Relaxed point defects in BiSc3O6 (Ia-3)

Each is one defect in a periodic cell, named by the atoms that it adds and removes. Nearby atoms may have rearranged, and its site needn't be the most stable one. Unless it was free, the lattice is the bulk crystal's, which may come from another functional.

One O vacancy (Bi8O47Sc24, charge +1, atomic moments summing to 0.6 μB), loosely relaxed in r2SCAN:
79
Lattice="0 0 -10.1621 0 10.1621 0 10.1621 0 0" pbc="T T T"
Sc 7.649 5.347 -10.16
Sc 2.567 4.765 -10.124
Sc 5.084 2.528 -9.875
Sc 10.149 7.608 -9.88
O 6.541 3.879 -9.189
O 1.511 6.293 -9.154
O 8.655 8.929 -9.159
O 3.63 1.141 -9.105
O 9.155 1.46 -8.97
O 4.07 8.628 -9.034
O 1.078 3.585 -8.931
O 6.115 6.559 -8.949
O 6.282 0.976 -8.743
O 3.898 4.071 -8.672
O 9.028 6.014 -8.744
O 1.155 9.182 -8.727
Sc 4.84 10.019 -7.791
Sc 9.88 0.02 -7.626
Bi 7.615 2.528 -7.626
Sc 0.32 5.041 -7.621
Sc 5.35 5.104 -7.613
Bi 7.707 7.553 -7.565
Bi 2.473 7.66 -7.603
Bi 2.702 2.503 -7.457
O 3.865 6.128 -6.561
O 6.329 9.138 -6.616
O 1.212 0.987 -6.537
O 8.96 4.096 -6.544
O 5.988 3.582 -6.292
O 0.964 6.524 -6.276
O 9.226 8.733 -6.259
O 3.692 9.192 -6.16
O 8.72 1.202 -6.074
O 1.472 3.882 -6.06
O 6.49 6.243 -6.032
Sc 10.154 2.551 -5.359
Sc 5.078 7.66 -5.392
Sc 7.631 4.796 -5.075
Sc 2.528 5.39 -5.078
Sc 7.634 9.892 -5.094
Sc 2.414 0.232 -5.027
Sc 10.149 7.596 -4.788
Sc 5.13 2.67 -4.706
O 6.572 1.24 -4.111
O 8.689 6.261 -4.116
O 1.468 8.915 -4.077
O 3.599 3.947 -4.031
O 3.921 1.05 -3.857
O 0.961 1.441 -3.866
O 9.165 3.612 -3.879
O 4.076 6.609 -3.89
O 6.073 8.741 -3.942
O 6.244 4.096 -3.629
O 1.174 6.049 -3.635
O 8.964 9.165 -3.622
Sc 5.338 0.016 -2.603
Bi 7.608 7.614 -2.565
Bi 2.554 2.528 -2.522
Bi 7.628 2.536 -2.495
Sc 4.766 5.112 -2.518
Sc 9.891 5.063 -2.532
Bi 2.512 7.59 -2.486
Sc 0.243 10.157 -2.51
O 3.813 9.267 -1.557
O 8.94 0.972 -1.46
O 1.233 4.077 -1.468
O 6.284 6.043 -1.452
O 6.014 1.449 -1.226
O 4.091 3.617 -1.175
O 9.179 6.55 -1.224
O 0.948 8.719 -1.179
O 1.443 1.2 -0.966
O 8.753 3.886 -0.96
O 3.657 6.25 -0.974
O 6.504 8.961 -1.02
Sc 5.132 7.558 -0.291
Sc 0.036 2.547 -0.229
Sc 7.611 0.245 -0.014
Sc 2.502 9.889 -0.019

Sc in place of one O atom (Bi8O47Sc25, charge -1), relaxed in r2SCAN:
80
Lattice="0 0 -10.1621 0 10.1621 0 10.1621 0 0" pbc="T T T"
Sc 7.595 0.224 -10.08
Sc 2.631 4.752 -9.995
Sc 10.132 7.609 -9.863
O 6.725 3.735 -9.217
O 9.123 1.381 -9.094
O 1.594 6.403 -9.068
O 8.573 8.842 -9.08
O 1.179 3.761 -8.987
O 3.934 8.73 -9.02
O 9.047 6.048 -8.935
O 6.016 6.521 -8.856
O 6.038 0.96 -8.785
O 1.062 9.199 -8.813
O 4.211 3.767 -8.588
Bi 8.392 3.004 -7.698
Sc 4.926 9.806 -7.657
Sc 9.843 10.122 -7.656
Sc 5.717 2.597 -7.636
Sc 0.306 5.096 -7.615
Bi 2.836 1.954 -7.478
Bi 7.775 7.322 -7.463
Bi 2.322 7.833 -7.491
Sc 5.173 5.379 -7.385
O 3.591 6.139 -6.595
O 8.597 5.163 -6.55
O 6.424 9.089 -6.523
O 1.302 0.553 -6.383
O 0.898 6.611 -6.308
O 9.21 8.691 -6.327
O 8.924 1.254 -6.158
O 5.8 3.825 -6.093
O 1.163 3.971 -6.032
O 3.808 9.128 -5.97
O 6.235 6.376 -5.834
Sc 0.218 2.383 -5.286
Sc 7.686 9.96 -5.184
Sc 2.372 5.283 -5.117
Sc 5.085 7.821 -5.063
Sc 7.497 4.937 -4.945
Sc 2.491 0.081 -4.846
Sc 10.07 7.56 -4.772
Sc 5.027 2.671 -4.565
O 6.631 1.4 -4.514
O 9.16 3.69 -4.129
O 3.545 3.999 -3.954
O 8.468 6.409 -3.894
O 1.51 8.743 -3.934
O 1.026 1.352 -3.778
O 0.996 5.962 -3.789
O 3.989 6.663 -3.754
O 9.029 9.171 -3.807
O 3.956 1.04 -3.696
O 6.129 8.889 -3.704
O 6.279 3.931 -3.372
Bi 7.821 2.294 -2.776
Sc 9.811 5.038 -2.587
Sc 4.808 5.175 -2.488
Sc 0.226 10.078 -2.478
Bi 7.709 7.918 -2.361
Bi 2.568 2.474 -2.341
Bi 2.316 7.294 -2.343
Sc 5.079 10.157 -2.19
O 8.696 0.349 -1.56
O 3.686 8.826 -1.584
O 6.347 6.199 -1.468
O 6.315 1.554 -1.379
O 1.248 4.18 -1.423
O 9.29 6.518 -1.268
O 4.09 3.753 -1.197
O 8.698 3.803 -1.153
O 0.964 8.737 -1.161
O 1.148 1.244 -0.963
O 3.716 6.179 -0.855
O 3.816 1.105 -0.813
O 6.249 9.063 -0.784
Sc 5.031 7.557 -0.21
Sc 5.11 2.466 -0.108
Sc 0.086 2.766 -0.128
Sc 7.663 5.289 -0.095
Sc 2.445 9.897 -0.11
